Relaxed structures: amorphous SiO2/HfO2 with an oxide layer of 50% Ag and 50% C

Each slab has the added oxide between SiO2 below and HfO2 above. Learned potentials melted, quenched and relaxed it. DFT then relaxed only its middle, for up to 12 steps.

A slab (Ag4C4Hf24O106Si24), relaxed in r2SCAN:
162
Lattice="10.5 0 0 0 10.5 0 0 0 30" pbc="T T F"
O 5.676 0.878 5.435
O 5.989 3.707 5.567
O 4.788 8.552 5.651
O 7.83 5.786 5.843
O 5.156 6.067 6.198
Si 5.959 2.256 6.317
Si 6.423 5.077 6.343
O -0.001 6.681 6.29
O 2.629 6.923 6.33
Si 5.198 10.013 6.254
Si 4.192 7.309 6.557
O 2.158 2.069 6.712
O 1.403 4.589 6.707
Si 8.938 6.659 6.697
O 8.448 8.192 6.691
O 8.978 0.225 6.925
O 7.445 2.252 6.941
O 3.774 10.405 6.923
Si 1.363 6.176 7.03
O 10.113 2.678 7.233
O 6.44 9.789 7.275
O 4.737 2.256 7.417
Si 1.163 3.161 7.393
Si 3.377 1.341 7.507
Si 8.837 1.728 7.538
Si 8.029 9.513 7.483
O 6.666 4.734 7.937
O 8.926 6.031 8.208
O 4.245 7.67 8.155
O 1.363 6.406 8.658
O 6.693 7.176 8.778
O 1.645 3.34 8.949
Si 7.486 5.762 8.892
O 2.813 1.052 9.005
O 8.643 1.626 9.145
O 8.263 9.516 9.094
Si 5.213 7.354 9.395
Si 2.56 2.423 9.921
Ag 6.17 2.744 9.852
Si 8.725 0.236 10.025
O 3.848 3.457 10.048
O 4.738 5.948 10.043
Si 0.963 6.135 10.242
O 7.461 5.205 10.425
O 10.444 4.875 10.474
O 5.527 8.485 10.525
O 10.096 10.128 10.628
Si 3.808 4.916 10.878
O 0.299 7.505 10.899
O 2.354 5.634 10.963
O 7.635 0.645 11.119
O 8.243 8.383 11.313
O 1.999 2.099 11.357
Si 9.847 8.717 11.492
O 8.806 2.969 11.714
Si 6.656 8.366 11.73
Si 9.852 4.237 11.874
Si 7.478 5.573 12.092
Si 7.809 1.771 12.293
O 6.261 2.327 12.291
O 4.448 4.456 12.272
O 6.565 6.867 12.305
O 9.049 5.528 12.47
O 0.551 3.73 12.806
O 6.307 9.494 12.848
Si 1.411 2.337 12.89
O 9.997 9.179 13.019
O 0.468 1.075 13.127
Si 5.554 3.588 13.148
O 6.85 4.548 13.135
O 4.261 8.653 13.319
C 5.039 9.573 13.4
O 8.458 0.979 13.53
Si 9.864 0.122 13.829
O 4.86 0.235 13.936
O 2.54 2.486 13.976
O 5.033 3.127 14.537
O 3.177 5.959 14.98
Hf 3.832 1.477 15.132
C 4.311 6.1 15.187
O 5.445 6.224 15.379
O 10.048 10.331 15.358
O 2.43 0.312 15.795
O 9.438 5.09 16.234
O 6.057 9.867 16.396
O 7.743 2.491 16.538
Ag 1.489 4.809 16.661
Hf 0.826 0.147 16.918
O 4.715 1.87 16.938
Ag 9.705 7.19 16.929
O 4.341 8.524 16.964
O 0.399 2.053 17.084
Ag 7.234 5.283 17.119
Hf 9.394 3.376 17.184
C 5.22 9.377 17.209
Hf 6.819 1.079 17.479
O 2.318 6.986 17.829
O 10.265 9.115 17.942
O 8.18 0.162 18.43
O 2.582 3.78 18.369
O 5.499 4.649 18.522
O 5.223 9.865 18.453
O 2.205 10.161 18.51
Hf 4.413 2.978 18.599
O 0.557 5.979 18.786
C 1.512 6.798 18.844
O 8.95 4.102 18.905
Hf 3.439 8.46 18.944
O 6.095 1.838 19.234
Hf 9.111 9.302 19.609
O 4.876 7.347 19.666
O 8.688 7.36 19.663
O 1.799 7.495 19.889
O 3.583 1.844 20.113
O 0.889 2.05 20.07
Hf 1.909 3.676 20.243
Hf 9.105 5.527 20.274
Hf 5.415 5.612 20.307
Hf 5.519 0.317 20.424
Hf 1.909 0.447 20.356
O 3.743 9.726 20.727
O 0.221 9.82 20.749
O 3.832 4.458 20.759
O 7.24 4.924 20.823
O 7.151 9.804 20.768
O 0.29 4.591 20.91
O 1.995 0.574 22.478
O 5.494 0.578 22.478
O 8.987 0.579 22.479
O 1.996 5.824 22.477
O 5.493 5.827 22.477
O 8.987 5.828 22.477
O 1.999 3.298 22.669
O 5.5 3.301 22.674
O 8.999 3.303 22.675
O 2 8.549 22.67
O 5.5 8.552 22.675
O 8.998 8.553 22.675
Hf 0.249 4.415 22.961
Hf 3.749 4.416 22.961
Hf 7.248 4.418 22.964
Hf 0.25 9.665 22.962
Hf 3.75 9.665 22.963
Hf 7.248 9.668 22.966
Hf 1.999 1.829 24.061
Hf 5.499 1.83 24.064
Hf 8.998 1.832 24.064
Hf 2 7.078 24.06
Hf 5.5 7.079 24.063
Hf 8.998 7.081 24.063
O 0.246 0.536 24.431
O 3.75 0.536 24.434
O 7.244 0.539 24.439
O 0.246 5.786 24.429
O 3.749 5.785 24.433
O 7.244 5.788 24.436
O 0.252 2.977 24.488
O 3.747 2.977 24.488
O 7.25 2.98 24.49
O 0.252 8.226 24.487
O 3.749 8.227 24.489
O 7.25 8.23 24.49

A slab (Ag4C4Hf24O106Si24), relaxed in r2SCAN:
162
Lattice="10.5 0 0 0 10.5 0 0 0 29" pbc="T T F"
O 1.223 1.496 5.116
O 0.797 4.043 5.109
O 8.543 4.627 5.085
O 10.306 6.548 5.106
O 5.775 4.204 5.345
O 3.434 2.932 5.4
O 0.224 9.252 5.444
Si 10.056 5 5.589
Si 1.808 2.898 5.725
Si 1.114 0.074 5.897
Si 7.151 4.893 5.909
O 6.842 6.506 5.941
O 2.092 7.518 5.937
Si 0.482 7.724 5.989
O 2.669 10.062 5.95
O 4.549 8.046 6.247
Si 4.738 3.371 6.303
Si 3.081 8.616 6.584
Si 5.918 7.465 6.878
O 5.706 2.26 7.073
O 10.038 4.964 7.22
O 0.391 0.531 7.265
O 1.788 3.089 7.362
O 7.397 4.171 7.355
O 6.677 8.809 7.359
O 8.363 1.619 7.45
O 4.088 4.281 7.499
O 0.072 7.45 7.564
Si 7.131 2.637 7.84
Si 9.507 0.617 8.073
O 2.691 8.867 8.15
Si 2.647 4.184 8.234
O 1.87 5.605 8.224
Si 0.286 5.98 8.245
O 5.611 6.534 8.17
O 8.942 9.605 8.177
Si 7.537 9.067 8.705
O 9.949 1.302 9.466
O 6.993 2.635 9.45
O 9.745 5.932 9.528
O 3 3.722 9.736
Si 5.599 7.042 9.667
O 7.427 7.584 9.671
Si 3.023 8.964 9.749
O 6.793 10.076 9.679
O 4.456 8.11 9.911
O 1.601 8.613 10.414
O 3.486 10.395 10.4
O 5.459 5.745 10.546
Si 8.784 6.664 10.627
Si 10.274 1.952 10.93
O 0.844 3.188 10.945
Si 7.345 2.531 11.03
Si 2.429 3.377 11.216
Si 7.327 10.127 11.242
O 8.908 2.752 11.344
O 8.859 9.805 11.3
O 9.711 7.517 11.534
O 7.764 5.804 11.571
O 6.942 1.123 11.68
O 3 2.008 11.841
O 6.447 3.608 11.832
Si 6.257 5.19 11.834
Hf 0.328 9.239 11.829
Si 3.337 0.438 11.939
O 0.337 0.791 11.869
O 6.398 9.079 12.102
O 2.881 4.545 12.251
O 3.185 7.233 12.342
O 4.708 0.429 12.829
O 2.372 9.919 12.765
Si 3.583 5.824 12.987
O 5.249 5.547 13.057
O 0.107 5.061 13.188
Si 5.529 9.652 13.35
O 0.62 8.351 13.649
C 9.729 5.548 13.755
Hf 2.649 8.256 14.092
O 4.631 8.689 14.208
O 6.872 10.083 14.338
O 8.838 5.996 14.371
O 3.033 6.154 14.504
O 6.215 2.498 14.688
Ag 9.61 8.938 14.881
O 3.028 2.735 15.041
C 2.049 2.113 15.121
O 1.063 1.51 15.22
C 5.818 3.397 15.283
C 6.884 9.904 15.616
O 5.43 4.323 15.887
Ag 1.947 5.392 16.142
O 2.216 8.932 16.072
O 8.033 9.619 16.149
O 5.835 9.986 16.285
Ag 8.742 5.442 16.925
Ag 0.331 7.474 16.983
O 0.303 5.013 17.446
O 6.916 6.333 17.627
O 3.714 6.174 17.764
O 0.176 0.111 17.937
O 3.634 0.803 17.86
Hf 2.207 9.712 17.873
O 7.287 0.917 17.98
Hf 5.353 5.075 18.119
Hf 8.702 9.858 18.207
Hf 5.453 10.266 18.322
O 9.126 7.983 18.445
O 4.19 3.556 18.627
O 6.823 3.736 18.593
O 4.068 8.893 18.706
O 1.661 8.13 18.867
O 6.897 9.008 19.028
O 1.538 2.979 19.288
O 9.396 2.982 19.335
Hf 0.226 4.685 19.339
Hf 3.275 7.1 19.402
Hf 7.528 7.051 19.359
Hf 0.248 1.449 19.501
Hf 3.45 2.053 19.465
Hf 7.461 2.214 19.481
O 1.991 0.474 19.944
O 5.427 1.049 19.895
O 5.477 6.105 19.873
O 8.941 0.458 19.956
O 1.892 5.663 19.998
O 8.998 5.71 19.969
O 0.194 1.839 21.604
O 3.7 1.835 21.599
O 7.205 1.835 21.599
O 0.204 7.091 21.613
O 3.71 7.09 21.605
O 7.204 7.088 21.608
O 0.201 4.565 21.802
O 3.704 4.562 21.79
O 7.204 4.561 21.799
O 0.199 9.81 21.805
O 3.7 9.81 21.798
O 7.204 9.807 21.8
Hf 1.95 0.427 22.087
Hf 5.452 0.424 22.082
Hf 8.95 0.428 22.088
Hf 1.955 5.681 22.089
Hf 5.454 5.679 22.087
Hf 8.951 5.68 22.095
Hf 0.2 3.092 23.189
Hf 3.702 3.092 23.181
Hf 7.201 3.088 23.185
Hf 0.201 8.344 23.198
Hf 3.703 8.341 23.191
Hf 7.202 8.34 23.195
O 1.95 1.8 23.555
O 5.453 1.796 23.551
O 8.948 1.797 23.562
O 1.955 4.24 23.611
O 5.449 4.238 23.611
O 8.949 4.239 23.619
O 1.96 7.049 23.563
O 5.453 7.046 23.564
O 8.951 7.048 23.57
O 1.951 9.492 23.619
O 5.451 9.49 23.615
O 8.949 9.491 23.623

A slab (Ag4C4Hf24O106Si24), relaxed in r2SCAN:
162
Lattice="10.5 0 0 0 10.5 0 0 0 30" pbc="T T F"
O 5.078 5.465 5.533
O 4.267 8.167 5.479
O 4.216 2.88 5.608
O 3.462 0.288 5.722
O 9.48 2.924 5.92
O 1.594 2.156 6.002
O 6.843 3.628 5.972
O 1.657 8.867 6.119
Si 5.261 3.991 6.233
Si 5.203 6.975 6.159
Si 3.259 9.254 6.23
Si 3.172 1.799 6.279
O 6.788 7.422 6.261
O 10.28 0.239 6.355
O 8.656 5.58 6.442
Si 8.335 3.964 6.546
O 9.494 8.159 6.491
Si 0.085 1.847 6.551
Si 0.212 9.227 6.842
Si 8.275 7.118 6.923
O 4.516 6.729 7.598
O 4.916 3.97 7.845
O 3.715 9.208 7.8
O 3.427 1.845 7.89
O 8.313 3.641 8.127
O 0.013 2.103 8.152
O 8.092 7.309 8.543
O 0.502 9.185 8.46
Si 3.869 7.798 8.598
Si 4.4 2.756 8.818
Si 9.313 2.744 9.021
O 2.362 7.375 9.026
O 5.733 1.923 9.213
Si 1.047 8.159 9.58
O 8.382 1.581 9.674
O 10.329 7.123 9.855
O 3.415 3.106 9.994
O 4.644 7.401 10.017
Si 8.73 7.364 10.025
O 10.073 3.748 10.098
Si 6.912 1.903 10.3
O 8.472 8.767 10.846
O 8.027 6.194 10.912
O 1.363 9.038 10.898
O 7.136 3.306 11.106
O 6.41 0.795 11.34
Si 4.386 6.498 11.389
Si 3.209 3.491 11.524
Si 0.136 4.133 11.588
O 4.118 4.856 11.574
O 1.607 3.453 11.803
O 2.966 6.998 11.948
O 0.523 5.672 12.026
O 5.753 6.775 12.234
Si 7.328 6.378 12.381
O 3.743 2.3 12.49
O 9.461 3.468 12.534
Si 8.596 9.036 12.47
Si 1.154 9.32 12.48
Si 7.82 3.471 12.588
O 10.071 9.714 12.729
Si 6.514 0.748 12.948
Si 1.724 6.465 12.887
O 2.328 10.407 12.89
O 7.388 4.938 13.141
O 8.204 7.562 13.102
O 7.553 10.04 13.2
O 7.188 2.195 13.424
O 1.192 7.945 13.354
Si 3.472 0.977 13.458
O 5.032 0.423 13.565
O 2.216 5.638 14.144
Ag 3.671 3.939 14.729
Ag 1.165 2.722 14.792
O 2.942 1.506 14.878
O 10.251 4.196 15.32
Ag 1.243 6.324 16.007
O 7.393 0.545 16.101
O 7.989 7.98 16.054
C 6.987 1.544 16.512
C 8.845 8.599 16.482
C 10.018 4.197 16.576
O 4.005 5.154 16.775
Ag 2.046 1.088 16.933
O 6.553 2.557 16.889
O 9.737 9.268 16.851
O 9.851 3.085 17.195
O 9.991 5.382 17.164
O 3.694 3.081 17.61
C 3.617 4.361 17.661
O 0.827 0.759 18.792
O 3.173 4.889 18.786
O 6.062 0.645 18.93
O 0.774 7.731 18.9
O 6.047 7.807 18.95
O 3.57 0.639 18.979
O 8.829 0.728 18.999
O 8.801 7.784 18.978
O 0.705 4.234 19.102
O 5.7 4.273 19.129
O 3.561 7.836 19.052
O 8.655 4.269 19.166
Hf 4.913 2.315 19.252
Hf 10.009 2.54 19.272
Hf 10.035 5.975 19.289
Hf 10.094 9.489 19.266
Hf 4.867 6.168 19.384
Hf 4.866 9.478 19.444
Hf 7.49 0.728 20.503
Hf 2.161 0.763 20.46
Hf 2.135 7.756 20.474
Hf 7.48 7.77 20.501
Hf 2.077 4.27 20.553
Hf 7.296 4.252 20.556
O 1.026 2.448 20.744
O 6.304 2.42 20.732
O 1.041 9.538 20.688
O 3.574 2.598 20.782
O 1.019 6.032 20.773
O 6.296 6.08 20.799
O 6.316 9.501 20.849
O 8.867 9.501 20.936
O 8.81 2.47 20.971
O 3.577 6.006 20.965
O 8.817 6.071 20.968
O 3.569 9.537 21.004
O 2.427 0.773 22.633
O 7.676 0.77 22.634
O 2.427 4.271 22.635
O 7.674 4.272 22.635
O 2.426 7.772 22.633
O 7.677 7.768 22.633
O 4.954 0.772 22.834
O 10.207 0.769 22.833
O 4.954 4.275 22.834
O 10.204 4.266 22.834
O 4.955 7.772 22.832
O 10.205 7.769 22.831
Hf 3.844 2.523 23.118
Hf 9.094 2.518 23.119
Hf 3.843 6.024 23.119
Hf 9.094 6.019 23.118
Hf 3.844 9.521 23.118
Hf 9.095 9.52 23.118
Hf 1.183 0.767 24.221
Hf 6.429 0.77 24.221
Hf 1.18 4.266 24.221
Hf 6.429 4.272 24.222
Hf 1.179 7.768 24.22
Hf 6.432 7.77 24.22
O 0.037 2.517 24.646
O 2.478 2.519 24.591
O 5.284 2.524 24.646
O 7.724 2.519 24.59
O 0.037 6.018 24.643
O 2.478 6.022 24.592
O 5.287 6.024 24.645
O 7.728 6.023 24.593
O 0.037 9.518 24.645
O 2.478 9.52 24.591
O 5.286 9.52 24.645
O 7.727 9.523 24.59

A slab (Ag4C4Hf24O106Si24), relaxed in r2SCAN:
162
Lattice="10.5 0 0 0 10.5 0 0 0 30" pbc="T T F"
O 6.141 0.869 5.479
O 4.824 8.987 5.599
O 6.362 3.542 5.705
O 5.346 5.989 5.657
O 8.602 1.873 5.765
O 3.577 0.885 6.099
Si 7.016 2.098 6.105
Si 4.957 0.007 6.207
O 0.947 1.643 6.239
O 10.083 3.88 6.228
O 1.465 5.712 6.333
O 9.335 6.486 6.289
Si 5.143 7.518 6.266
Si 9.977 2.309 6.574
Si 5.979 4.816 6.635
O 6.708 7.78 6.747
Si 10.425 5.354 6.785
Si 2.174 0.802 6.919
O 1.809 9.721 6.891
O 3.753 7.246 7.13
Si 7.979 6.825 7.165
O 7.331 5.355 7.354
Si 2.366 6.455 7.484
O 6.782 2.084 7.718
O 5.356 10.391 7.804
O 5.014 4.557 7.915
O 1.222 7.476 8.029
O 9.706 1.882 8.121
Si 1.21 9.049 8.239
O 10.347 5.186 8.4
O 2.41 1.189 8.515
O 8.545 7.534 8.485
O 10.334 9.829 8.514
Si 6.513 0.741 8.575
O 2.702 5.34 8.611
O 7.905 10.429 8.594
Si 9.359 0.531 8.955
Si 4.13 4.897 9.232
O 2.089 9.371 9.577
Si 2.442 0.413 9.943
Si 10.143 5.022 9.981
O 6.144 1.136 10.069
Si 8.42 7.365 10.067
O 4.035 3.582 10.207
O 4.559 6.115 10.239
O 10.225 3.47 10.383
O 8.752 5.791 10.408
O 9.395 1.012 10.519
O 6.934 7.861 10.506
O 3.803 0.296 10.781
O 1.397 1.268 10.802
O 0.824 5.797 10.782
O 9.481 8.325 10.842
Si 0.014 2.045 11.113
Si 5.26 0.692 11.331
Si 4.141 3.358 11.833
Si 4.318 6.25 11.858
Si 6.516 8.357 12.001
O 5.974 9.911 12.055
O 5.074 2.065 12.204
Si 1.205 6.167 12.295
O 2.773 6.615 12.266
O 2.678 3.104 12.44
O 4.698 4.766 12.455
O 5.296 7.386 12.462
Si 9.494 8.492 12.476
O 0.129 2.442 12.688
O 0.129 7.282 12.899
O 7.889 8.13 12.878
O 9.925 9.822 13.172
O 1.005 4.905 13.304
Si 1.357 3.298 13.36
O 7.659 3.934 13.527
C 7.161 4.824 14.083
Ag 8.576 0.344 14.408
O 6.678 5.719 14.642
O 1.63 2.826 14.856
Ag 10.359 6.914 15.089
O 5.42 8.688 15.459
C 6.523 8.453 15.734
O 7.235 1.194 15.786
Ag 5.155 1.127 15.995
O 7.627 8.229 16.015
O 10.243 4.736 16.291
O 9.777 2.567 16.523
C 9.403 3.813 16.478
Hf 1.415 1.995 16.636
O 8.15 4.028 16.689
O 0.841 0.07 16.867
O 3.251 1.103 16.874
O 2.913 8.171 17.233
Hf 7.65 2.104 17.449
Ag 9.524 6.348 17.497
C 2.198 7.626 18.116
Hf 2.922 10.184 18.188
O 8.743 0.578 18.332
O 1.549 3.016 18.289
O 2.017 6.385 18.334
O 5.949 2.272 18.439
O 9.255 8.205 18.38
Hf 10.338 9.853 18.459
O 1.598 8.464 18.955
O 5.105 7.529 19.238
O 1.52 0.557 19.307
O 8.532 2.857 19.321
O 4.355 10.253 19.489
O 8.602 5.956 19.618
O 4.137 4.405 19.67
Hf 1.506 2.47 20.183
Hf 5.21 2.791 20.21
O 7.254 9.619 20.198
Hf 8.627 7.955 20.327
Hf 8.512 0.899 20.362
O 0.518 4.43 20.418
Hf 5.133 5.907 20.386
Hf 1.463 6.134 20.388
O 9.761 9.759 20.394
Hf 5.45 8.981 20.493
Hf 8.637 4.298 20.589
O 6.571 4.405 20.66
O 3.367 2.072 20.899
O 10.24 1.847 21.01
O 3.309 6.693 21.029
O 10.425 7.134 21.011
O 6.776 1.672 21.058
O 6.768 7.212 21.067
O 1.582 3.206 22.618
O 5.076 3.209 22.616
O 8.584 3.206 22.615
O 1.581 8.455 22.613
O 5.076 8.458 22.613
O 8.584 8.456 22.611
O 1.585 0.679 22.808
O 5.084 0.683 22.807
O 8.585 0.681 22.809
O 1.587 5.928 22.809
O 5.083 5.932 22.808
O 8.586 5.93 22.803
Hf 3.334 1.8 23.101
Hf 6.835 1.798 23.099
Hf 10.336 1.797 23.101
Hf 3.334 7.049 23.1
Hf 6.836 7.048 23.095
Hf 10.336 7.047 23.096
Hf 1.585 4.462 24.202
Hf 5.084 4.465 24.2
Hf 8.586 4.464 24.196
Hf 1.584 9.711 24.198
Hf 5.083 9.714 24.197
Hf 8.585 9.71 24.196
O 3.335 0.364 24.627
O 6.834 0.362 24.626
O 10.335 0.36 24.628
O 3.333 3.173 24.573
O 6.833 3.173 24.567
O 10.335 3.17 24.571
O 3.337 5.615 24.629
O 6.837 5.613 24.623
O 10.333 5.613 24.625
O 3.332 8.422 24.569
O 6.834 8.422 24.562
O 10.334 8.419 24.566

A slab (Ag4C4Hf24O106Si24), relaxed in r2SCAN:
162
Lattice="10.5 0 0 0 10.5 0 0 0 29" pbc="T T F"
O 1.266 4.502 5.013
O 0.423 7.21 5.122
O 9.204 5.132 5.19
O 2.024 1.841 5.339
O 6.231 4.824 5.378
O 7.524 7.031 5.447
O 1.295 9.807 5.406
O 6.347 9.361 5.528
Si 0.225 5.643 5.578
O 9.134 9.117 5.561
O 3.734 3.728 5.722
Si 2.143 3.384 5.842
Si 7.704 5.474 5.784
Si 0.193 8.676 5.846
O 3.873 10.435 5.93
Si 7.675 8.526 6.008
Si 2.305 0.413 6.072
Si 4.957 4.532 6.406
Si 5.14 9.681 6.603
O 4.251 5.845 7.045
O 0.579 5.734 7.171
O 7.866 5.01 7.333
O 4.654 8.32 7.342
O 1.551 3.405 7.384
O 0.396 8.59 7.438
O 5.615 3.677 7.623
O 7.579 8.41 7.634
O 2.048 0.667 7.656
O 5.914 10.472 7.805
O 7.849 2.363 8.072
Si 4.088 7.032 8.132
Ag 10.232 1.816 8.208
Si 7.139 3.821 8.152
Si 1.022 4.642 8.296
O 2.556 7.418 8.483
Si 7.001 9.549 8.628
Si 1.189 8.236 8.786
O 8.246 0.02 8.992
Si 2.229 0.537 9.313
O 10.221 4.647 9.277
O 2.246 4.889 9.334
Si 7.714 1.478 9.463
O 4.887 6.605 9.464
O 0.126 7.338 9.617
O 1.643 9.551 9.606
O 3.73 0.892 9.697
O 7.172 4.205 9.698
O 6.242 1.45 10.008
O 6.405 8.905 9.952
O 1.223 1.589 10.066
Si 10.176 5.958 10.339
O 8.833 2.014 10.457
Si 4.841 1.294 10.878
O 8.672 6.021 10.89
Si 2.219 4.923 10.997
Si 7.513 4.889 11.117
Si 4.885 6.419 11.093
O 0.831 5.664 11.427
O 3.489 5.748 11.516
Si 5.945 9.11 11.508
O 2.186 3.464 11.598
O 6.155 5.566 11.608
Si 1.389 2.071 11.703
O 5.019 10.392 11.686
O 4.644 2.517 11.81
O 5.027 7.83 11.846
Si 8.865 2.394 12.041
O 8.084 3.809 12.172
O 10.435 2.505 12.323
O 7.282 9.253 12.39
O 2.097 0.93 12.527
O 8.116 1.256 12.868
Ag 0.578 10.303 13.463
Si 7.858 10.281 13.524
O 9.776 6.661 13.724
Ag 4.335 1.733 13.855
O 9.181 9.654 14.129
C 8.788 6.686 14.323
O 6.541 10.491 14.507
O 2.433 8.246 14.686
O 5.838 4.385 14.935
O 7.79 6.688 14.914
C 1.898 7.436 15.313
C 5.288 5.264 15.447
C 6.504 0.839 15.576
O 5.34 1.228 15.887
O 4.687 6.146 15.915
O 1.318 6.6 15.891
O 7.615 1.126 16.083
Ag 9.527 9.085 16.143
O 2.849 2.525 17.925
O 9.903 2.512 17.947
O 2.884 7.777 17.934
O 9.834 7.808 17.863
O 9.923 0.043 17.968
O 2.833 0.063 17.996
O 6.356 2.534 18.024
O 2.863 5.32 18.04
O 6.401 5.302 18.007
O 9.858 5.349 18.032
O 6.384 7.761 17.978
O 6.354 0.044 18.105
Hf 4.634 1.348 18.301
Hf 8.091 1.377 18.285
Hf 1.136 1.375 18.393
Hf 1.141 6.571 18.353
Hf 4.62 6.615 18.365
Hf 8.097 6.584 18.402
Hf 2.879 3.921 19.486
Hf 6.364 3.925 19.502
Hf 9.87 3.924 19.48
Hf 2.871 9.197 19.47
Hf 6.369 9.174 19.517
Hf 9.862 9.214 19.512
O 8.136 2.819 19.738
O 1.091 8.055 19.717
O 1.128 2.807 19.799
O 4.597 2.796 19.752
O 8.152 8.044 19.783
O 4.609 8.056 19.77
O 8.167 0.094 19.936
O 1.103 0.087 19.973
O 4.584 0.086 19.95
O 1.116 5.333 19.956
O 4.633 5.335 19.951
O 8.113 5.333 19.977
O 2.871 4.185 21.639
O 6.375 4.177 21.642
O 9.871 4.181 21.639
O 2.866 9.431 21.638
O 6.372 9.428 21.644
O 9.863 9.431 21.642
O 2.871 1.456 21.84
O 6.372 1.452 21.847
O 9.869 1.456 21.843
O 2.869 6.708 21.824
O 6.368 6.702 21.832
O 9.866 6.705 21.828
Hf 1.118 0.341 22.128
Hf 4.619 0.341 22.134
Hf 8.12 0.339 22.135
Hf 1.118 5.59 22.117
Hf 4.617 5.588 22.122
Hf 8.118 5.586 22.122
Hf 2.871 2.927 23.224
Hf 6.373 2.924 23.229
Hf 9.873 2.927 23.227
Hf 2.867 8.172 23.218
Hf 6.369 8.169 23.222
Hf 9.867 8.17 23.221
O 1.12 4.216 23.59
O 4.618 4.215 23.594
O 8.123 4.214 23.597
O 1.119 7.02 23.644
O 4.616 7.02 23.648
O 8.118 7.018 23.649
O 1.114 9.461 23.593
O 4.614 9.46 23.596
O 8.117 9.458 23.602
O 1.122 1.775 23.655
O 4.62 1.775 23.661
O 8.123 1.773 23.663

A slab (Ag4C4Hf24O106Si24), relaxed in r2SCAN:
162
Lattice="10.5 0 0 0 10.5 0 0 0 30" pbc="T T F"
O 4.432 2.27 5.458
O 1.666 3.479 5.575
O 6.175 0.134 5.744
O 9.395 3.806 5.803
O 7.003 2.709 5.876
O 8.606 9.774 6.127
Si 5.783 1.675 6.186
Si 3.135 2.977 6.191
O 7.207 5.324 6.418
O 6.801 7.912 6.4
Si 0.353 3.848 6.527
Si 7.929 3.869 6.529
O 0.163 8.031 6.45
Si 7.053 9.508 6.57
O 0.58 0.2 6.684
O 3.737 4.37 6.757
O 2.503 6.864 6.903
Si 10.016 9.482 6.867
O 0.433 5.36 7.144
O 2.725 1.775 7.197
Si 6.63 6.561 7.305
Si 0.928 6.899 7.356
Si 3.577 5.791 7.502
O 5.041 6.431 7.594
Si 1.262 1.297 7.687
O 0.365 2.667 7.673
O 5.627 1.62 7.82
O 8.175 3.65 8.116
O 6.676 9.743 8.143
O 9.646 9.429 8.435
O 7.392 6.573 8.75
Si 6.426 0.661 8.878
O 2.892 5.455 8.934
O 0.65 7.372 8.912
O 1.536 0.612 9.115
O 7.923 1.244 9.14
Si 8.236 2.79 9.462
Si 10.188 8.502 9.631
O 5.602 0.529 10.245
Si 8.029 6.576 10.245
O 9.624 2.932 10.305
O 8.929 7.891 10.408
O 7.024 3.298 10.451
Si 3.279 5.486 10.469
Si 1.51 0.089 10.636
O 9.017 5.343 10.556
O 4.881 5.376 10.584
O 0.374 9.45 10.737
O 2.837 9.832 11.2
O 2.597 4.261 11.272
O 2.835 6.825 11.284
Si 9.527 4.096 11.452
O 6.951 6.588 11.45
O 1.349 1.398 11.593
Si 5.291 0.872 11.793
O 3.993 1.863 11.925
Si 5.696 5.72 11.941
Si 7.004 3.16 12.085
O 0.282 4.534 12.324
O 6.534 1.671 12.463
O 8.488 3.543 12.574
O 4.965 9.993 12.588
Si 2.539 1.714 12.667
O 6.02 4.304 12.676
Si 1.823 4.397 12.696
Si 3.373 9.697 12.756
Si 3.212 6.853 12.887
O 4.799 6.54 12.998
O 2.931 8.32 13.443
O 2.156 3.035 13.507
O 2.669 0.397 13.601
O 2.334 5.668 13.555
O 8.77 7.449 13.889
C 8.789 8.613 13.884
O 8.81 9.774 13.874
Ag 5.039 3.493 15.06
O 5.663 1.213 15.449
O 4.622 9.745 15.453
C 4.641 0.522 15.727
O 0.158 5.308 15.677
O 7.001 4.091 16.01
Ag 7.805 6.102 16.056
C 0.39 4.311 16.221
O 3.603 6.908 16.233
O 3.608 1.006 16.333
O 0.639 3.294 16.733
O 8.537 8.022 16.855
Ag 7.223 0.441 17.106
O 3.886 3.636 17.099
Hf 3.993 8.675 17.115
Hf 3.965 5.568 17.617
Ag 0.299 0.889 17.755
Hf 7.284 3.688 17.848
C 8.92 8.375 17.973
O 8.578 2.073 18.125
O 8.767 4.971 18.157
O 5.148 7.406 18.164
O 2.473 8.932 18.227
O 9.102 9.679 18.228
O 5.046 10.426 18.2
Hf 3.873 1.954 18.268
O 2.236 5.574 18.509
O 5.796 4.99 18.653
O 2.204 1.036 18.833
O 9.151 7.631 19.02
O 5.768 2.349 19.07
O 3.536 3.489 19.882
Hf 9.087 2.277 20.022
O 0.044 3.717 19.962
Hf 9.087 5.487 20.001
Hf 2.45 9.853 19.997
Hf 5.764 0.078 20.085
Hf 5.66 7.439 20.069
O 7.037 8.955 20.103
O 7.676 3.769 20.247
Hf 1.822 4.677 20.16
Hf 9.379 9.454 20.347
Hf 5.441 4.062 20.353
O 0.691 8.911 20.414
O 4.308 8.895 20.365
O 10.4 0.839 20.536
O 3.985 0.9 20.671
O 7.599 0.942 20.686
O 4.25 5.965 20.651
O 0.428 6.117 20.696
O 7.346 6.319 20.705
O 2.189 4.892 22.296
O 5.688 4.895 22.294
O 9.198 4.894 22.296
O 2.19 10.142 22.295
O 5.691 10.146 22.295
O 9.198 10.142 22.296
O 2.189 2.171 22.491
O 5.686 2.173 22.488
O 9.187 2.171 22.493
O 2.186 7.42 22.495
O 5.686 7.422 22.491
O 9.183 7.42 22.494
Hf 0.438 1.057 22.779
Hf 3.937 1.059 22.779
Hf 7.436 1.061 22.78
Hf 0.435 6.307 22.782
Hf 3.935 6.31 22.78
Hf 7.434 6.309 22.782
Hf 2.189 3.644 23.88
Hf 5.687 3.645 23.879
Hf 9.19 3.644 23.88
Hf 2.187 8.895 23.881
Hf 5.687 8.895 23.88
Hf 9.187 8.894 23.881
O 7.439 10.189 24.25
O 0.439 2.498 24.303
O 3.939 2.498 24.305
O 7.435 2.499 24.304
O 0.439 4.939 24.255
O 3.937 4.94 24.253
O 7.438 4.938 24.25
O 0.434 7.747 24.305
O 3.937 7.75 24.306
O 7.433 7.748 24.308
O 0.439 10.188 24.253
O 3.937 10.19 24.251
